Relaxed crystal structures

TiRhSi (P-62m), relaxed in r2SCAN:
{"group": "P-62m", "cell": {"a": 6.277, "c": 3.772}, "sites": [["Ti", "3g", 0.5716, 0, 0.5], ["Rh", "3f", 0.252, 0, 0], ["Si", "2c", "1/3", "2/3", 0], ["Si", "1b", 0, 0, 0.5]]}

Ti3Pd3AlSi2 (P-62m), relaxed in r2SCAN:
{"group": "P-62m", "cell": {"a": 6.421, "c": 3.791}, "sites": [["Ti", "3g", 0.5706, 0, 0.5], ["Pd", "3f", 0.2587, 0, 0], ["Si", "2c", "1/3", "2/3", 0], ["Al", "1b", 0, 0, 0.5]]}

Ti3Rh3Ga2Si (P-62m), relaxed in r2SCAN:
{"group": "P-62m", "cell": {"a": 6.55, "c": 3.568}, "sites": [["Ti", "3g", 0.5851, 0, 0.5], ["Rh", "3f", 0.2449, 0, 0], ["Ga", "2c", "1/3", "2/3", 0], ["Si", "1b", 0, 0, 0.5]]}

Ti3Ru3SiSb2 (P-62m), relaxed in r2SCAN:
{"group": "P-62m", "cell": {"a": 6.731, "c": 3.727}, "sites": [["Ti", "3g", 0.6068, 0, 0.5], ["Ru", "3f", 0.2341, 0, 0], ["Sb", "2c", "1/3", "2/3", 0], ["Si", "1b", 0, 0, 0.5]]}

Ti3RhPd2Si3 (Amm2), relaxed in r2SCAN:
{"group": "Amm2", "cell": {"a": 3.724, "b": 11.131, "c": 6.341}, "sites": [["Ti", "2b", 0.5, 0, 0.578], ["Ti", "4e", 0.5, 0.2913, 0.7124], ["Rh", "2a", 0, 0, 0.2615], ["Pd", "4d", 0, 0.1277, 0.8773], ["Si", "2b", 0.5, 0, 0.0136], ["Si", "4d", 0, 0.3344, 0.0015]]}

Ti3MnRh2Si3 (Amm2), relaxed in r2SCAN:
{"group": "Amm2", "cell": {"a": 3.648, "b": 10.99, "c": 6.346}, "sites": [["Ti", "2b", 0.5, 0, 0.578], ["Ti", "4e", 0.5, 0.2922, 0.7209], ["Mn", "2a", 0, 0, 0.2545], ["Rh", "4d", 0, 0.1259, 0.8835], ["Si", "2b", 0.5, 0, 0.0013], ["Si", "4d", 0, 0.3341, 0.0071]]}

Ti3MnPt2Si3 (Amm2), relaxed in r2SCAN:
{"group": "Amm2", "cell": {"a": 3.723, "b": 11.037, "c": 6.352}, "sites": [["Ti", "2b", 0.5, 0, 0.578], ["Ti", "4e", 0.5, 0.295, 0.7242], ["Mn", "2a", 0, 0, 0.2599], ["Pt", "4d", 0, 0.1288, 0.8861], ["Si", "2b", 0.5, 0, 0.0074], ["Si", "4d", 0, 0.3358, 0.0086]]}
